Relaxed crystal structures

Cs3As5O9 (P31m), relaxed in PBE:
{"group": "P31m", "cell": {"a": 8.73, "c": 6.231}, "sites": [["Cs", "3c", 0.3735, 0, 0], ["As", "2b", "1/3", "2/3", 0.4826], ["As", "3c", 0.735, 0, 0.5041], ["O", "3c", 0.6736, 0, 0.2457], ["O", "6d", 0.1858, 0.7157, 0.635]]}

Cs3AsO4 (I-42m), relaxed in PBE:
{"group": "I-42m", "cell": {"a": 7.176, "c": 7.917}, "sites": [["As", "2a", 0, 0, 0], ["Cs", "2b", 0, 0, 0.5], ["Cs", "4d", 0, 0.5, 0.25], ["O", "8i", 0.1391, 0.1391, 0.1259]]}

CsAsO3 (Pbcm), relaxed in PBE:
{"group": "Pbcm", "cell": {"a": 6.293, "b": 14.664, "c": 5.293}, "sites": [["Cs", "4d", 0.826, 0.3817, 0.25], ["As", "4d", 0.3129, 0.1815, 0.25], ["O", "4d", 0.1692, 0.0866, 0.25], ["O", "4d", 0.576, 0.1807, 0.25], ["O", "4c", 0.2003, 0.25, 0]]}

Cs4BeAs2 (R-3m), relaxed in PBE:
{"group": "R-3m", "cell": {"a": 6.256, "c": 27.515}, "sites": [["Be", "3a", 0, 0, 0], ["As", "6c", 0, 0, 0.0761], ["Cs", "6c", 0, 0, 0.2086], ["Cs", "6c", 0, 0, 0.3703]]}
